Relaxed structures: Fm-3m Ba2MgWO6(110) on P21/m TiS3(10-1)

2 cells of Ba2MgWO6(110) on 3 of TiS3(10-1), with [1-12] along [111]; the film is strained by +3.2% and +2.4% in the plane and −1.4% along its normal. The learned potential PET-MAD placed the film on the substrate, for up to three pairs of terminations. DFT then relaxed up to 6 Å on each side of the interface, with the rest of the substrate held and the rest of the film rigid, and the same atoms of each slab alone.

The interface (28 Ba, 14 Mg, 84 O, 90 S, 30 Ti and 14 W atoms), relaxed in r2SCAN+rVV10:
260
Lattice="3.4028 9.5479 0 -10.2085 0 0 0 0 56" pbc="T T F"
S -5.953 6.166 6.936
S -2.551 6.166 6.936
S 0.852 6.166 6.936
S -5.958 2.989 7.117
S -2.555 2.989 7.117
S 0.847 2.989 7.117
S -4.253 8.893 7.256
S -0.85 8.893 7.256
S 2.553 8.893 7.256
Ti -7.657 4.705 7.785
Ti -4.254 4.705 7.785
Ti -0.851 4.705 7.785
Ti -5.956 7.973 8.808
Ti -2.553 7.973 8.808
Ti 0.85 7.973 8.808
S -7.655 0.204 9.105
S -4.253 0.204 9.105
S -0.85 0.204 9.105
S -5.954 3.477 9.113
S -2.551 3.477 9.113
S 0.852 3.477 9.113
S -7.655 6.388 9.605
S -4.252 6.388 9.605
S -0.849 6.388 9.605
S -5.955 8.185 11.473
S -2.552 8.185 11.473
S 0.851 8.185 11.473
S -7.656 1.445 11.86
S -4.253 1.445 11.86
S -0.851 1.445 11.86
S -5.955 4.786 11.85
S -2.552 4.786 11.85
S 0.851 4.786 11.85
Ti -7.656 6.562 12.188
Ti -4.254 6.562 12.188
Ti -0.851 6.562 12.188
Ti -9.358 0.463 13.391
Ti -5.955 0.463 13.391
Ti -2.552 0.463 13.391
S -7.656 2.239 13.728
S -4.253 2.239 13.728
S -0.851 2.239 13.728
S -5.955 5.58 13.718
S -2.552 5.58 13.718
S 0.851 5.58 13.718
S -4.254 8.388 14.105
S -0.851 8.388 14.105
S 2.552 8.388 14.105
S -9.358 0.649 16.038
S -5.955 0.649 16.038
S -2.552 0.649 16.038
S -7.656 3.457 16.425
S -4.253 3.457 16.425
S -0.851 3.457 16.425
S -5.955 6.798 16.415
S -2.552 6.798 16.415
S 0.851 6.798 16.415
Ti -4.253 8.574 16.752
Ti -0.851 8.574 16.752
Ti 2.552 8.574 16.752
Ti -5.955 2.474 17.955
Ti -2.552 2.474 17.955
Ti 0.851 2.474 17.955
S -7.656 4.25 18.292
S -4.254 4.25 18.292
S -0.851 4.25 18.292
S -5.955 7.592 18.282
S -2.552 7.592 18.282
S 0.851 7.592 18.282
S -7.656 0.852 18.669
S -4.253 0.852 18.669
S -0.851 0.852 18.669
S -5.955 2.661 20.602
S -2.552 2.661 20.602
S 0.851 2.661 20.602
S -7.656 5.469 20.989
S -4.254 5.469 20.989
S -0.851 5.469 20.989
S -5.955 8.81 20.979
S -2.552 8.81 20.979
S 0.851 8.81 20.979
Ti -7.656 1.038 21.316
Ti -4.253 1.038 21.316
Ti -0.851 1.038 21.316
Ti -5.955 4.486 22.519
Ti -2.552 4.486 22.519
Ti 0.851 4.486 22.519
S -9.358 0.056 22.846
S -5.955 0.056 22.846
S -2.552 0.056 22.846
S -7.656 6.262 22.857
S -4.253 6.262 22.857
S -0.851 6.262 22.857
S -4.258 2.849 23.219
S -7.645 2.863 23.235
S -0.857 2.854 23.221
S -2.564 4.676 25.128
S 0.847 4.663 25.13
S -5.941 4.727 25.169
S -2.57 1.243 25.589
S -9.367 1.287 25.565
S -5.964 1.297 25.631
S -4.382 7.384 25.562
S -0.69 7.428 25.676
Ti -4.259 3.058 25.759
Ti -0.833 3.043 25.85
Ti -7.672 3.086 25.876
Ti -2.522 6.455 26.932
S 2.517 8.099 27.098
Ti -5.856 6.408 27.161
S -4.024 8.397 27.282
S -9.302 2.113 27.439
S -2.6 2.165 27.412
S -5.87 2.304 27.406
S -0.895 8.181 27.601
S -7.576 4.898 27.728
Ti 0.637 6.304 27.695
S -1.076 4.689 27.773
S -4.217 5.292 28.441
S -6.843 7.941 28.973
O 0.413 6.292 29.469
O -6.82 0.925 29.704
O -8.492 3.222 29.78
O -1.585 8.135 29.832
Ba -4.337 0.953 30.847
Ba -4.071 8.179 30.829
W -7.599 2.073 30.854
O -5.939 3.251 30.939
Ba -0.597 3.442 30.927
Ba -7.578 5.533 30.913
O -2.081 5.754 30.978
W -0.693 7.062 31.023
O -9.174 0.937 31.065
Mg -4.242 4.481 31.056
O 0.836 8.263 31.14
Mg 2.678 9.278 31.161
O -3.229 3.25 32.247
O 0.26 5.784 32.212
O -6.69 0.955 32.33
O -1.605 1.132 32.266
O -5.007 5.831 32.271
O -6.625 7.984 32.343
O -8.327 3.223 32.391
O -1.507 7.997 32.436
Ba -9.168 0.982 33.731
O -3.975 1.012 33.693
W -2.424 2.155 33.688
Ba -5.886 3.277 33.701
O -0.875 3.331 33.718
Mg 1.017 4.516 33.725
Ba -2.416 5.715 33.734
W -5.806 6.907 33.726
O -4.237 8.032 33.724
Mg -2.442 9.311 33.746
O -7.353 5.755 33.758
Ba 1.005 8.104 33.788
O -1.595 1.033 35.019
O -3.248 3.269 35.025
O -4.967 5.786 35.047
O -6.62 8.022 35.068
O -6.679 1.04 35.201
O -8.354 3.242 35.201
O 0.127 5.814 35.201
O -1.549 8.016 35.201
Ba -4.12 0.946 36.558
O -9.067 0.966 36.557
W -7.517 2.142 36.557
O -5.964 3.318 36.555
Ba -0.704 3.342 36.558
Mg -4.116 4.529 36.557
Ba -7.523 5.72 36.558
O -2.262 5.74 36.557
W -0.711 6.916 36.557
Ba -4.107 8.116 36.558
O 0.842 8.092 36.555
Mg 2.69 9.303 36.557
O -6.677 1.043 37.913
O -8.355 3.24 37.913
O 0.129 5.817 37.913
O -1.549 8.014 37.913
O -1.575 1.04 38.018
O -3.25 3.242 38.017
O -4.977 5.814 38.018
O -6.653 8.016 38.017
Ba -9.224 0.946 39.375
O -3.963 0.966 39.373
W -2.413 2.142 39.373
Ba -5.809 3.342 39.375
O -0.86 3.318 39.372
Mg 0.988 4.529 39.374
O -7.366 5.74 39.373
Ba -2.418 5.72 39.375
W -5.815 6.916 39.373
O -4.263 8.092 39.372
Ba 0.997 8.116 39.375
Mg -2.414 9.303 39.374
O -1.573 1.043 40.729
O -3.25 3.24 40.73
O -4.976 5.817 40.729
O -6.653 8.014 40.73
O -6.679 1.04 40.835
O -8.354 3.242 40.834
O 0.127 5.814 40.835
O -1.549 8.016 40.834
Ba -4.12 0.946 42.192
O -9.067 0.966 42.19
W -7.517 2.142 42.19
O -5.964 3.318 42.189
Ba -0.704 3.342 42.191
Mg -4.116 4.529 42.191
Ba -7.523 5.72 42.192
O -2.262 5.74 42.19
W -0.711 6.916 42.19
Ba -4.107 8.116 42.191
O 0.842 8.092 42.189
Mg 2.69 9.303 42.191
O -6.677 1.043 43.546
O -8.355 3.24 43.546
O 0.129 5.817 43.546
O -1.549 8.014 43.546
O -1.575 1.04 43.652
O -3.25 3.242 43.651
O -4.977 5.814 43.652
O -6.653 8.016 43.651
Ba -9.134 1.006 45.033
O -3.973 0.999 44.994
W -2.412 2.143 44.985
Ba -5.896 3.286 45.03
O -0.852 3.287 44.995
Mg 0.988 4.531 45.004
O -7.376 5.773 44.994
Ba -2.328 5.78 45.033
W -5.815 6.917 44.985
O -4.255 8.061 44.995
Ba 0.909 8.06 45.03
Mg -2.415 9.305 45.004
O -6.698 1.006 46.421
O -1.633 1.07 46.42
O -3.192 3.211 46.423
O -8.337 3.283 46.424
O -5.036 5.844 46.42
O 0.108 5.78 46.421
O -6.595 7.985 46.423
O -1.531 8.056 46.424
Mg -4.112 4.532 47.486
Mg 2.694 9.306 47.486
Ba -4.308 0.822 47.798
O -9.166 0.977 47.795
O -5.867 3.312 47.793
Ba -0.513 3.466 47.801
Ba -7.711 5.596 47.798
O -2.361 5.75 47.795
O 0.938 8.086 47.793
Ba -3.916 8.24 47.801
W -7.515 2.145 47.963
W -0.709 6.919 47.963
O -6.698 0.987 49.062
O -8.331 3.3 49.065
O 0.108 5.761 49.062
O -1.526 8.074 49.065

The strained slab of Fm-3m Ba2MgWO6(110) alone (28 Ba, 14 Mg, 84 O and 14 W atoms), relaxed in r2SCAN+rVV10:
140
Lattice="3.4028 9.5479 0 -10.2085 0 0 0 0 33.6" pbc="T T F"
O -6.705 1.008 7.099
O -8.335 3.317 7.098
O 0.101 5.782 7.099
O -1.529 8.091 7.098
W -7.518 2.164 8.197
W -0.714 6.937 8.197
Ba -4.302 0.847 8.381
O -9.17 0.998 8.374
O -5.871 3.328 8.374
Ba -0.527 3.477 8.38
Ba -7.706 5.623 8.381
O -2.364 5.771 8.374
O 0.934 8.102 8.374
Ba -3.931 8.253 8.38
Mg -4.115 4.551 8.671
Mg 2.691 9.325 8.671
O -6.703 1.021 9.749
O -1.642 1.091 9.727
O -3.191 3.233 9.727
O -8.338 3.306 9.748
O 0.103 5.795 9.749
O -5.044 5.864 9.728
O -6.593 8.007 9.726
O -1.532 8.08 9.748
Ba -9.137 1.023 11.133
Ba -5.902 3.303 11.133
Ba -2.332 5.797 11.133
Ba 0.903 8.077 11.133
O -3.988 1.031 11.168
W -2.416 2.163 11.17
O -0.844 3.295 11.167
Mg 0.987 4.55 11.164
O -7.391 5.805 11.168
W -5.819 6.937 11.17
O -4.247 8.069 11.167
Mg -2.416 9.324 11.164
O -1.597 1.039 12.481
O -3.235 3.287 12.48
O -5 5.813 12.481
O -6.638 8.061 12.48
O -6.683 1.06 12.634
O -8.358 3.262 12.633
O 0.123 5.834 12.634
O -1.553 8.036 12.633
O -9.071 0.986 13.989
Ba -4.124 0.966 13.991
W -7.521 2.162 13.989
O -5.968 3.338 13.988
Ba -0.708 3.362 13.99
Mg -4.12 4.549 13.99
Ba -7.527 5.74 13.991
O -2.266 5.76 13.989
W -0.715 6.936 13.989
Ba -4.111 8.136 13.99
O 0.838 8.112 13.988
Mg 2.686 9.323 13.99
O -6.681 1.063 15.345
O -8.358 3.26 15.345
O 0.125 5.837 15.345
O -1.553 8.034 15.345
O -3.254 3.262 15.45
O -6.657 8.036 15.45
O -1.579 1.06 15.451
O -4.981 5.834 15.451
Ba -9.228 0.966 16.808
O -3.967 0.986 16.806
W -2.416 2.162 16.806
O -0.864 3.338 16.804
Ba -5.812 3.362 16.807
Mg 0.984 4.549 16.806
Ba -2.422 5.74 16.808
O -7.37 5.76 16.806
W -5.819 6.936 16.806
O -4.266 8.112 16.804
Ba 0.993 8.136 16.807
Mg -2.418 9.323 16.806
O -1.577 1.063 18.162
O -3.254 3.26 18.162
O -4.98 5.837 18.162
O -6.657 8.034 18.162
O -6.683 1.06 18.267
O -8.358 3.262 18.266
O 0.123 5.834 18.267
O -1.553 8.036 18.266
O -9.071 0.986 19.623
Ba -4.124 0.966 19.624
W -7.521 2.162 19.622
O -5.968 3.338 19.621
Ba -0.708 3.362 19.624
Mg -4.12 4.549 19.623
Ba -7.527 5.74 19.624
O -2.266 5.76 19.623
W -0.715 6.936 19.622
Ba -4.111 8.136 19.624
O 0.838 8.112 19.621
Mg 2.686 9.323 19.623
O -6.681 1.063 20.979
O -8.358 3.26 20.979
O 0.125 5.837 20.979
O -1.553 8.034 20.979
O -1.579 1.06 21.084
O -3.254 3.262 21.083
O -4.981 5.834 21.084
O -6.657 8.036 21.083
O -3.977 1.019 22.427
W -2.416 2.163 22.417
O -0.856 3.307 22.427
Mg 0.984 4.551 22.437
O -7.38 5.793 22.427
W -5.819 6.937 22.417
O -4.258 8.081 22.427
Mg -2.419 9.325 22.437
Ba -9.138 1.026 22.465
Ba -5.9 3.306 22.463
Ba -2.332 5.8 22.465
Ba 0.905 8.08 22.463
O -6.702 1.026 23.853
O -1.637 1.09 23.852
O -3.196 3.231 23.855
O -8.341 3.303 23.857
O 0.104 5.8 23.853
O -5.04 5.864 23.852
O -6.599 8.005 23.855
O -1.535 8.076 23.857
Mg -4.116 4.552 24.918
Mg 2.69 9.326 24.918
Ba -4.312 0.843 25.231
O -9.17 0.997 25.227
O -5.871 3.332 25.225
Ba -0.517 3.487 25.233
Ba -7.715 5.616 25.231
O -2.365 5.771 25.227
O 0.934 8.106 25.225
Ba -3.92 8.261 25.233
W -7.519 2.166 25.395
W -0.713 6.939 25.395
O -6.702 1.007 26.494
O -8.335 3.32 26.497
O 0.104 5.781 26.494
O -1.529 8.094 26.497
